Relaxed structures from a DFT study of these cases:
- an O vacancy with added 2 H near the interface of amorphous Al2O3 on amorphous In3GaZn2O8
- an O vacancy near the interface of amorphous Al2O3 on amorphous In3GaZn2O8

They can include metastable forms and reference structures, such as a clean host or a free molecule. Learned potentials proposed many of the starting structures, and made any amorphous part.

A periodic cell (Al52Ga10H2In30O157Zn20, charge +3, net moment 1 μB), relaxed in r2SCAN:
271
Lattice="11 0 0 0 11 0 0 0 26.1985" pbc="T T T"
O 7.555 9.373 0.243
O 0.417 10.166 0.154
In 8.329 3.501 0.339
In 2.518 3.574 0.425
Zn 6.881 0.133 0.694
Zn 3.607 0.332 0.668
O 5.618 7.042 0.678
Ga 5.691 5.122 1.013
In 9.439 9.233 1.044
O 5.973 3.089 1.127
In 3.514 7.428 1.068
O 9.218 5.18 1.153
O 1.375 7.857 1.167
In 10.986 6.264 1.252
O 3.785 5.132 1.353
Zn 0.076 2.437 1.556
O 3.346 9.697 1.64
O 9.228 2.272 1.741
O 3.399 1.991 1.84
Zn 1.427 9.827 1.902
O 5.942 10.93 2.408
O 0.881 0.798 2.528
O 1.471 3.546 2.532
O 9.461 7.572 2.457
O 8.95 10.512 2.607
In 5.358 1.92 2.706
O 6.517 5.387 2.734
Zn 8.467 5.745 2.869
O 4.042 7.377 3.122
Zn 3.443 4.612 3.159
Ga 2.266 1.747 3.386
O 0.748 6.412 3.432
Ga 10.449 0.053 3.505
In 4.239 9.608 3.514
Zn 8.875 2.571 3.576
H 5.745 4.258 3.574
O 0.494 9.476 3.701
Ga 10.577 7.812 3.873
O 7.127 1.887 3.955
O 5.035 3.671 4.005
O 9.445 4.362 4.074
In 5.957 6.912 4.108
In 7.275 10.643 4.122
O 3.643 0.584 4.158
In 0.585 4.407 4.3
Zn 2.543 7.037 4.339
O 5.973 8.979 4.488
O 9.999 1.326 4.721
O 2.617 5.159 4.807
O 7.96 6.625 4.91
O 1.71 2.54 5.016
O 3.015 8.697 5.286
O 8.735 9.91 5.467
In 6.188 2.541 5.704
O 10.608 7.887 5.697
Zn 1.202 9.176 5.687
Zn 4.173 0.446 6.018
O 6.29 0.457 6.002
In 8.903 5.02 6.006
O 5.064 6.466 5.953
O 0.085 4.779 6.354
In 8.431 8.092 6.42
O 4.277 2.374 6.519
In 2.871 3.994 6.46
In 9.58 0.434 6.569
Zn 1.22 1.515 6.591
H 10.522 3.187 6.819
O 7.374 3.802 6.865
In 4.527 8.266 6.892
O 0.625 10.661 6.893
Zn 0.172 6.57 7.147
Zn 5.832 5.292 7.238
O 10.311 2.373 7.341
O 4.278 10.283 7.537
O 9.19 6.444 7.568
O 6.748 8.6 7.566
O 1.414 7.856 7.81
O 1.963 2.709 7.901
In 6.433 10.733 8.003
O 4.124 4.599 8.082
O 8.431 0.544 8.278
Ga 0.707 9.497 8.405
In 4.006 2.464 8.705
In 7.978 2.609 8.727
O 6.048 1.781 8.841
O 6.568 5.731 8.917
O 4.285 7.861 8.99
O 9.975 9.268 8.994
In 0.317 3.077 9.3
Zn 8.537 5.633 9.259
O 9.354 3.913 9.552
Zn 2.175 7.484 9.649
In 6.491 7.838 9.635
O 1.827 9.626 9.842
In 3.989 9.911 9.81
O 3.47 0.919 9.941
O 10.996 1.11 9.92
O 6.146 9.937 9.983
In 4.646 5.332 10.057
In 9.282 0.015 10.268
O 1.833 3.892 10.409
O 8.423 7.198 10.441
O 0.415 6.882 10.536
Ga 10.049 8.058 10.461
Zn 1.673 0.469 10.606
O 4.585 3.305 10.67
O 8.009 1.659 10.811
Zn 5.934 1.747 10.885
O 3.087 6.459 11.019
O 5.881 6.496 11.295
Ga 2.987 2.962 11.633
O 9.838 9.515 11.642
In 1.332 5.443 11.861
O 3.732 9.553 11.989
O 2.067 1.468 12.213
In 8.977 2.9 12.178
Zn 7.718 6.504 12.218
O 10.745 3.937 12.351
In 4.45 7.501 12.379
O 5.37 1.242 12.628
O 7.81 4.601 12.596
O 6.203 8.59 12.805
Zn 5.517 10.358 12.802
O 2.913 4.301 12.856
O 10.014 1.302 13.251
Ga 9.896 8.966 13.397
Ga 0.831 1.475 13.552
O 8.672 7.571 13.574
In 2.449 9.471 13.648
O 0.614 8.419 13.774
O 0.77 5.726 13.942
O 3.324 7.529 14.042
Al 10.885 4.25 14.08
Ga 5.916 1.997 14.2
O 7.76 2.428 14.279
O 5.653 3.839 14.302
Al 7.448 4.272 14.298
Zn 3.857 4.521 14.422
O 1.376 0.026 14.536
O 0.894 2.932 14.674
In 7.12 8.582 14.652
O 6.372 10.577 14.68
O 9.374 4.531 14.947
O 9.399 9.947 14.892
Al 0.725 7.109 14.962
In 9.136 1.074 15.225
O 7.228 5.734 15.372
O 3.051 9.417 15.727
O 5.262 1.612 15.937
O 4.043 5.803 15.942
Al 8.945 5.991 15.917
O 10.19 7.277 15.886
Al 3.614 7.665 15.883
O 5.599 7.728 15.982
O 2.996 3.552 16.248
O 1.892 6.877 16.225
Al 6.139 0.105 16.327
Al 1.814 10.571 16.259
Al 1.197 2.677 16.431
Al 5.752 5.904 16.441
Al 9.76 8.974 16.376
O 10.367 2.109 16.653
Al 2.367 5.207 16.715
O 8.062 8.514 16.666
O 7.824 0.444 16.808
O 2.016 1.193 16.88
Al 4.542 2.917 16.939
O 0.292 9.758 16.943
O 0.639 4.317 17.062
O 5.731 4.222 17.253
Al 9.776 3.604 17.44
O 5.487 9.888 17.42
O 8.886 5.181 17.494
Al 6.523 8.314 17.521
O 8.039 2.913 17.849
O 3.825 7.795 17.866
O 6.626 6.446 17.997
Al 7.277 4.495 18.119
O 2.578 10.312 18.224
Al 7.915 1.262 18.367
O 4.193 2.065 18.428
Al 4.067 9.447 18.353
O 2.54 5.323 18.464
Al 2.536 1.182 18.699
Al 0.832 9.651 18.677
O 1.42 2.596 18.882
Al 2.695 6.99 18.949
Al 1.103 4.393 19.102
O 6.469 0.635 19.188
O 10.178 3.524 19.241
O 1.323 8.034 19.186
O 6.828 8.591 19.271
O 10.139 9.11 19.269
O 9.318 0.92 19.394
O 0.031 5.772 19.5
O 0.756 0.221 19.597
Al 10.879 1.882 19.584
Al 7.23 6.867 19.705
Al 5.055 1.579 19.926
O 7.522 4.773 19.886
Al 10.669 7.469 19.94
Al 9.435 5.074 20.047
O 8.927 6.849 20.109
O 4.532 9.403 20.147
Al 6.386 10.04 20.3
Al 9.486 10.378 20.268
O 3.363 0.91 20.387
O 3.447 6.819 20.529
O 5.909 2.878 20.907
O 1.833 4.355 20.912
O 5.945 6.437 20.875
O 7.981 10.226 21.094
O 0.413 1.925 21.328
Al 6.135 4.685 21.27
Al 4.83 7.809 21.265
O 5.568 0.398 21.413
Al 0.94 0.207 21.467
Al 3.789 10.516 21.473
Al 2.974 5.524 21.614
O 2.085 9.856 21.574
O 0.18 7.437 21.656
O 9.8 4.695 21.769
O 10.411 10.402 21.759
O 6.165 8.799 21.985
Al 1.405 3.11 22.083
Al 6.461 1.745 22.206
O 4.392 4.599 22.168
Al 1.737 8.169 22.391
Al 0.214 5.771 22.56
O 3.653 8.275 22.584
Al 7.602 9.48 22.64
O 8.155 2.132 22.694
O 7.178 4.769 22.797
O 1.974 6.339 22.81
O 2.82 2.39 22.925
Al 8.731 3.859 22.905
O 3.97 10.878 23.314
Al 4.177 3.396 23.444
O 0.764 4.077 23.352
Al 10.481 9.975 23.441
O 1.013 0.435 23.464
O 9.027 8.83 23.484
O 5.62 2.37 23.645
O 7.072 10.917 23.66
Al 2.665 0.884 23.851
O 0.779 8.813 23.877
O 10.266 5.964 24.064
O 5.045 6.37 24.147
Al 8.344 1.159 24.211
Al 6.585 5.664 24.223
Al 4.143 7.819 24.189
Al 5.402 10.67 24.324
Al 9.332 7.356 24.47
O 9.812 0.272 24.574
O 9.285 3.578 24.581
O 7.629 6.992 24.842
O 5.378 8.989 24.85
Al 10.958 4.192 24.888
O 4.046 3.378 25.223
Al 0.504 0.739 25.296
O 2.83 8.003 25.34
O 2.341 0.859 25.548
Al 5.719 2.556 25.543
O 6.583 4.494 25.56
Al 1.076 8.497 25.623
O 7.485 1.726 25.65
O 5.21 0.701 25.775
O 0.397 2.484 25.813
Al 6.56 8.072 25.815
O 10.277 7.836 25.898
O 0.991 4.974 26.135

A periodic cell (Al52Ga10H2In30O157Zn20, charge +3, net moment 1 μB), relaxed in r2SCAN:
271
Lattice="11 0 0 0 11 0 0 0 26.1985" pbc="T T T"
O 7.556 9.404 0.237
O 0.386 10.148 0.171
In 8.332 3.491 0.329
In 2.563 3.654 0.545
Zn 6.877 0.155 0.725
Zn 3.6 0.339 0.697
O 5.641 7.08 0.695
Ga 5.745 5.171 1.03
O 9.23 5.176 1.115
In 3.547 7.462 1.094
In 9.426 9.225 1.057
O 5.999 3.137 1.155
In 10.99 6.265 1.245
O 1.389 7.847 1.18
O 3.843 5.179 1.384
Zn 0.039 2.416 1.516
O 3.354 9.673 1.683
O 9.193 2.264 1.759
O 3.422 2.005 1.851
Zn 1.417 9.822 1.907
O 5.926 10.992 2.426
O 0.896 0.779 2.516
O 1.376 3.505 2.468
O 9.408 7.565 2.476
O 8.92 10.516 2.612
In 5.366 1.982 2.741
O 6.549 5.485 2.8
Zn 8.487 5.739 2.821
O 4.062 7.242 3.202
Zn 3.817 5.072 3.304
Ga 2.258 1.798 3.359
Ga 10.423 0.103 3.466
O 0.683 6.458 3.457
In 4.271 9.656 3.54
Zn 8.879 2.638 3.594
H 5.904 4.288 3.636
O 0.393 9.47 3.664
O 7.151 1.898 3.978
Ga 10.447 7.81 3.95
O 5.15 3.756 4.062
O 9.471 4.428 4.063
In 7.308 10.667 4.147
O 3.599 0.598 4.183
In 0.65 4.426 4.247
In 6.079 6.98 4.315
Zn 2.398 7.13 4.281
O 6.016 9.024 4.409
O 10.004 1.359 4.704
O 2.654 5.253 4.823
O 1.74 2.603 4.983
O 8.082 6.782 5.084
O 2.959 8.745 5.237
Zn 1.161 9.367 5.528
O 8.738 9.954 5.573
In 6.202 2.541 5.73
O 10.699 7.949 5.772
O 6.229 0.444 5.979
Zn 4.148 0.463 6.045
In 8.989 5.086 6.018
O 5.177 6.584 6.194
O 0.178 4.826 6.304
Zn 1.26 1.571 6.548
O 4.277 2.417 6.51
In 2.903 4.062 6.458
In 9.586 0.542 6.594
O 7.452 3.823 6.744
In 8.618 8.187 6.708
H 10.629 3.251 6.761
O 0.672 10.711 6.875
Zn 0.334 6.583 7.138
In 4.062 8.163 7.068
O 10.423 2.431 7.277
Zn 5.928 5.3 7.401
O 4.238 10.243 7.547
O 9.35 6.399 7.671
O 1.698 7.829 7.793
O 1.991 2.765 7.869
O 7.019 8.686 7.934
In 6.431 10.748 7.971
O 4.132 4.669 8.131
O 8.392 0.692 8.266
Ga 0.81 9.473 8.317
In 3.969 2.501 8.712
O 5.957 1.748 8.776
In 7.744 2.851 8.827
O 10.053 9.182 8.826
O 6.764 4.883 9.096
O 4.377 7.969 9.172
In 0.323 3.042 9.261
Zn 8.621 5.614 9.333
O 9.406 3.849 9.658
Zn 2.23 7.486 9.769
O 1.806 9.589 9.846
In 3.949 10.018 9.835
O 3.323 0.977 9.944
O 10.967 1.072 9.855
In 6.538 8.157 9.942
In 4.771 5.192 10.15
O 6.092 10.243 10.103
In 9.217 0.064 10.173
O 1.846 3.782 10.421
O 8.455 7.224 10.425
Ga 10.108 8.07 10.377
O 0.459 6.869 10.53
Zn 1.562 0.412 10.644
O 4.606 3.196 10.709
O 7.939 1.666 10.816
Zn 5.915 1.53 10.856
O 3.15 6.351 11.045
O 5.958 6.523 11.206
O 9.836 9.542 11.534
Ga 2.998 2.82 11.634
In 1.369 5.347 11.848
O 3.702 9.541 11.989
In 9.002 2.921 12.083
O 2.028 1.363 12.249
Zn 7.807 6.45 12.186
In 4.453 7.492 12.335
O 10.755 3.934 12.359
O 7.817 4.585 12.582
O 5.273 1.243 12.652
O 6.222 8.617 12.662
Zn 5.453 10.364 12.841
O 2.903 4.173 12.858
O 9.981 1.318 13.233
Ga 9.891 9.005 13.319
O 8.668 7.606 13.5
Ga 0.793 1.446 13.579
In 2.425 9.465 13.646
O 0.593 8.398 13.711
O 0.802 5.694 13.933
O 3.353 7.527 14.016
Al 10.887 4.233 14.088
Ga 5.87 2.052 14.172
O 7.717 2.425 14.289
O 5.645 3.889 14.278
Al 7.46 4.265 14.288
Zn 3.822 4.513 14.415
In 7.097 8.533 14.591
O 1.315 10.985 14.554
O 0.874 2.906 14.689
O 6.32 10.489 14.668
O 9.392 9.95 14.839
O 9.367 4.528 14.933
Al 0.708 7.097 14.92
In 9.105 1.081 15.206
O 7.232 5.744 15.349
O 3.031 9.401 15.712
O 10.172 7.265 15.84
O 5.238 1.602 15.904
O 4.025 5.793 15.932
Al 8.94 5.976 15.923
Al 3.603 7.652 15.867
O 5.589 7.714 15.95
O 1.875 6.874 16.189
Al 6.109 0.086 16.293
O 2.977 3.543 16.253
Al 9.744 8.968 16.32
Al 1.793 10.547 16.265
Al 1.181 2.662 16.449
Al 5.743 5.888 16.418
O 8.052 8.503 16.623
O 10.344 2.093 16.656
Al 2.341 5.204 16.703
O 7.791 0.435 16.78
O 2.004 1.173 16.874
Al 4.523 2.9 16.932
O 0.265 9.735 16.937
O 0.614 4.312 17.053
O 5.721 4.205 17.23
Al 9.759 3.586 17.447
O 5.47 9.876 17.404
O 8.869 5.163 17.491
Al 6.519 8.309 17.495
O 8.021 2.897 17.85
O 3.813 7.781 17.853
O 6.612 6.438 17.977
Al 7.257 4.478 18.116
O 2.562 10.288 18.211
Al 4.057 9.432 18.348
Al 7.898 1.239 18.35
O 4.182 2.045 18.419
O 2.518 5.32 18.451
Al 2.517 1.161 18.695
Al 0.809 9.633 18.674
O 1.402 2.587 18.854
Al 2.686 6.981 18.946
Al 1.092 4.385 19.103
O 6.456 0.62 19.185
O 10.162 3.511 19.243
O 1.308 8.018 19.179
O 6.818 8.585 19.25
O 10.13 9.099 19.283
O 9.306 0.9 19.378
O 0.016 5.758 19.506
O 0.755 0.213 19.584
Al 10.866 1.868 19.575
Al 7.212 6.858 19.691
Al 5.043 1.568 19.925
O 7.501 4.764 19.88
Al 10.654 7.458 19.942
Al 9.418 5.064 20.048
O 8.909 6.837 20.097
O 4.52 9.393 20.143
Al 6.374 10.029 20.296
Al 9.468 10.368 20.27
O 3.346 0.901 20.384
O 3.431 6.809 20.528
O 5.884 2.874 20.912
O 1.837 4.334 20.903
O 5.927 6.429 20.865
O 7.965 10.219 21.096
O 0.413 1.917 21.316
Al 6.116 4.68 21.276
Al 4.814 7.801 21.265
O 5.551 0.393 21.412
Al 0.934 0.199 21.462
Al 3.78 10.511 21.477
Al 2.959 5.515 21.617
O 2.075 9.846 21.573
O 0.164 7.433 21.658
O 9.781 4.691 21.767
O 10.4 10.401 21.753
O 6.153 8.789 21.979
Al 1.4 3.1 22.084
Al 6.433 1.745 22.219
O 4.376 4.6 22.192
Al 1.723 8.161 22.393
Al 0.193 5.766 22.569
O 3.641 8.267 22.587
Al 7.584 9.479 22.644
O 8.131 2.136 22.696
O 7.163 4.775 22.8
O 1.956 6.331 22.808
Al 8.716 3.861 22.908
O 2.805 2.388 22.952
O 0.746 4.072 23.343
O 3.96 10.879 23.319
Al 10.468 9.97 23.435
O 1 0.427 23.459
Al 4.152 3.405 23.48
O 9.014 8.83 23.484
O 5.598 2.377 23.664
O 7.052 10.925 23.657
Al 2.649 0.873 23.868
O 0.766 8.806 23.884
O 10.248 5.965 24.064
Al 8.331 1.16 24.212
Al 6.58 5.679 24.225
O 5.038 6.382 24.165
Al 4.138 7.832 24.196
Al 5.388 10.69 24.34
Al 9.329 7.358 24.474
O 9.794 0.26 24.568
O 9.278 3.571 24.576
O 7.622 7.009 24.845
Al 10.972 4.135 24.899
O 5.373 9.005 24.852
Al 0.485 0.717 25.295
O 4.029 3.383 25.264
O 2.835 8.021 25.357
O 2.319 0.79 25.562
Al 5.705 2.572 25.565
O 6.589 4.516 25.568
Al 1.074 8.494 25.63
O 7.469 1.731 25.652
O 5.196 0.715 25.796
O 0.353 2.451 25.784
Al 6.566 8.1 25.812
O 10.274 7.824 25.913
O 0.997 4.958 26.135

A periodic cell (Al52Ga10H2In30O157Zn20, charge +1, net moment 1 μB), relaxed in r2SCAN:
271
Lattice="11 0 0 0 11 0 0 0 26.1985" pbc="T T T"
O 7.527 9.476 0.211
O 0.36 10.178 0.153
In 8.269 3.507 0.33
In 2.542 3.701 0.603
O 5.58 7.122 0.626
Zn 3.589 0.407 0.743
Zn 6.894 0.231 0.809
O 9.234 5.199 0.948
In 9.398 9.255 1.043
Ga 5.697 5.212 1.058
In 3.507 7.519 1.065
O 1.363 7.88 1.147
O 5.972 3.177 1.199
In 10.972 6.306 1.27
O 3.802 5.244 1.371
Zn 10.978 2.422 1.553
O 3.307 9.732 1.675
O 9.124 2.293 1.767
O 3.412 2.058 1.875
Zn 1.363 9.816 1.934
O 9.361 7.57 2.342
O 5.913 0.148 2.462
O 0.864 0.772 2.542
O 1.313 3.503 2.474
O 8.836 10.601 2.547
Zn 8.447 5.719 2.639
O 6.529 5.612 2.747
In 5.334 2.118 2.9
O 3.899 7.331 3.151
Zn 3.819 5.309 3.331
Ga 2.252 1.784 3.357
Ga 10.337 0.12 3.461
O 0.519 6.483 3.465
In 4.224 9.631 3.541
Zn 8.773 2.695 3.596
O 0.204 9.437 3.604
O 9.429 4.486 3.928
Ga 10.148 7.758 4.021
O 4.739 3.798 4.149
O 3.62 0.604 4.194
O 7.074 2.009 4.155
O 6.057 9.015 4.216
In 7.282 10.708 4.158
In 0.612 4.433 4.252
Zn 2.227 7.194 4.251
In 6.256 6.987 4.357
H 5.599 4.169 4.452
O 9.977 1.432 4.674
O 2.521 5.33 4.864
O 8.411 7.074 4.901
O 1.808 2.6 4.983
O 2.855 8.83 5.168
Zn 1.06 9.446 5.399
O 8.866 9.959 5.462
O 6.856 4.665 5.736
O 10.805 7.945 5.803
In 8.874 5.185 5.872
Zn 4.33 0.478 6.012
O 4.981 6.769 5.997
O 6.368 0.335 6.055
In 6.685 2.519 6.186
In 3.191 3.917 6.22
O 10.97 4.721 6.255
Zn 1.343 1.536 6.542
In 9.617 0.545 6.552
O 4.579 2.36 6.557
H 10.598 3.227 6.785
In 8.84 8.28 6.799
O 0.68 10.695 6.874
In 3.874 8.196 7.008
Zn 0.358 6.46 7.064
Zn 5.799 5.484 7.181
O 10.515 2.369 7.307
O 4.242 10.235 7.549
O 9.355 6.351 7.619
O 7.057 8.566 7.748
O 2.133 2.742 7.792
O 1.719 7.722 7.772
O 4.189 4.62 8.04
In 6.46 10.573 8.027
Ga 0.864 9.38 8.25
O 8.52 0.364 8.318
In 4.076 2.447 8.682
In 7.986 2.483 8.682
O 10.124 9.027 8.797
O 6.633 5.66 8.888
O 6.008 1.531 8.95
O 4.298 7.85 9.092
In 0.434 3.004 9.205
Zn 8.595 5.486 9.216
In 6.542 7.772 9.645
O 9.415 3.762 9.694
Zn 2.279 7.442 9.754
O 1.863 9.573 9.776
In 4.025 9.97 9.836
O 10.984 1.089 9.945
O 3.389 0.979 10.006
In 4.741 5.259 10.037
O 6.145 9.861 10.064
In 9.306 10.936 10.247
O 1.909 3.744 10.4
O 8.519 7.072 10.425
Ga 10.143 7.922 10.355
O 0.543 6.799 10.548
Zn 1.615 0.367 10.615
O 4.679 3.254 10.657
O 8.031 1.576 10.803
Zn 5.996 1.668 10.919
O 3.181 6.328 11.083
O 5.953 6.444 11.309
O 9.919 9.408 11.536
Ga 3.072 2.741 11.573
In 9.12 2.946 11.922
In 1.447 5.293 11.863
O 3.721 9.515 11.992
O 2.062 1.313 12.247
Zn 7.792 6.406 12.183
O 10.833 3.938 12.372
In 4.493 7.471 12.364
O 7.883 4.51 12.586
O 5.328 1.226 12.654
O 6.207 8.587 12.804
Zn 5.505 10.341 12.804
O 2.935 4.06 12.852
O 10 1.33 13.221
Ga 9.913 8.9 13.325
O 8.678 7.529 13.537
Ga 0.818 1.423 13.559
In 2.446 9.447 13.644
O 0.622 8.356 13.747
O 0.883 5.64 13.992
O 3.35 7.512 14.032
Al 10.926 4.202 14.103
Ga 5.907 1.98 14.221
O 5.671 3.828 14.278
Al 7.493 4.196 14.283
O 7.725 2.382 14.404
Zn 3.857 4.458 14.391
In 7.136 8.555 14.629
O 1.323 10.959 14.559
O 0.892 2.86 14.703
O 6.373 10.544 14.685
O 9.402 9.899 14.828
Al 0.748 7.059 14.948
O 9.409 4.497 14.952
In 9.137 1.044 15.198
O 7.247 5.681 15.354
O 3.05 9.387 15.728
O 4.039 5.76 15.912
Al 8.954 5.949 15.91
O 10.199 7.235 15.857
Al 3.622 7.632 15.868
O 5.24 1.575 15.955
O 5.607 7.685 15.965
O 1.902 6.864 16.234
Al 6.144 0.077 16.327
O 2.986 3.515 16.271
Al 9.765 8.938 16.323
Al 1.804 10.528 16.266
Al 5.757 5.857 16.405
Al 1.193 2.638 16.462
O 8.071 8.476 16.644
O 10.358 2.067 16.674
Al 2.364 5.179 16.703
O 7.833 0.397 16.813
O 2.008 1.147 16.894
O 0.274 9.719 16.946
Al 4.525 2.878 16.959
O 0.627 4.295 17.053
O 5.718 4.187 17.25
Al 9.763 3.571 17.432
O 5.486 9.85 17.407
O 8.877 5.15 17.492
Al 6.525 8.277 17.503
O 8.025 2.885 17.854
O 3.832 7.759 17.865
O 6.621 6.412 17.979
Al 7.262 4.466 18.118
O 2.569 10.267 18.228
Al 4.066 9.414 18.345
Al 7.906 1.23 18.364
O 4.172 2.033 18.45
O 2.53 5.301 18.457
Al 2.51 1.142 18.72
Al 0.818 9.629 18.686
O 1.409 2.583 18.862
Al 2.687 6.967 18.944
Al 1.091 4.378 19.1
O 6.451 0.613 19.184
O 10.166 3.505 19.233
O 1.308 8.006 19.176
O 6.817 8.563 19.256
O 10.137 9.101 19.296
O 9.31 0.9 19.395
O 0.016 5.755 19.486
O 0.764 0.22 19.584
Al 10.867 1.867 19.575
Al 7.208 6.835 19.696
Al 5.035 1.552 19.949
O 7.5 4.753 19.884
Al 10.653 7.449 19.936
Al 9.419 5.055 20.032
O 8.91 6.828 20.082
O 4.517 9.382 20.139
Al 6.365 10.012 20.298
Al 9.462 10.365 20.28
O 3.333 0.885 20.409
O 3.421 6.801 20.536
O 5.873 2.86 20.931
O 1.809 4.344 20.92
O 5.915 6.415 20.859
O 7.954 10.222 21.094
O 0.404 1.927 21.316
Al 6.098 4.667 21.291
Al 4.811 7.791 21.268
O 5.54 0.378 21.409
Al 0.931 0.213 21.478
Al 3.765 10.482 21.499
Al 2.941 5.518 21.632
O 2.048 9.842 21.562
O 9.779 4.686 21.749
O 0.15 7.426 21.651
O 10.392 10.418 21.757
O 6.153 8.786 21.966
Al 1.368 3.114 22.109
Al 6.417 1.722 22.249
O 4.356 4.592 22.19
Al 1.698 8.173 22.394
Al 0.169 5.769 22.583
O 3.629 8.312 22.563
O 8.113 2.167 22.673
Al 7.553 9.518 22.657
O 7.148 4.801 22.807
O 1.94 6.345 22.818
Al 8.7 3.889 22.902
O 2.781 2.412 22.963
O 3.946 10.904 23.328
O 0.711 4.084 23.37
Al 10.438 9.994 23.442
O 0.996 0.447 23.456
Al 4.132 3.418 23.501
O 8.982 8.859 23.483
O 7.026 10.996 23.63
O 5.57 2.386 23.677
Al 2.638 0.899 23.887
O 0.74 8.83 23.862
O 10.165 5.964 24.033
O 5.012 6.421 24.074
Al 8.336 1.246 24.22
Al 6.545 5.711 24.231
Al 4.13 7.88 24.18
Al 5.376 10.749 24.367
Al 9.291 7.376 24.474
O 9.776 0.3 24.552
O 9.249 3.522 24.557
O 7.583 7.046 24.844
O 5.373 9.047 24.815
Al 10.934 4.118 24.94
Al 0.471 0.739 25.31
O 3.992 3.403 25.28
O 2.812 8.075 25.317
O 2.3 0.824 25.574
Al 5.66 2.598 25.608
O 6.528 4.542 25.565
Al 1.044 8.528 25.616
O 7.432 1.76 25.655
O 5.168 0.754 25.816
O 0.298 2.456 25.811
Al 6.548 8.159 25.813
O 10.261 7.863 25.871
O 0.971 4.979 26.138
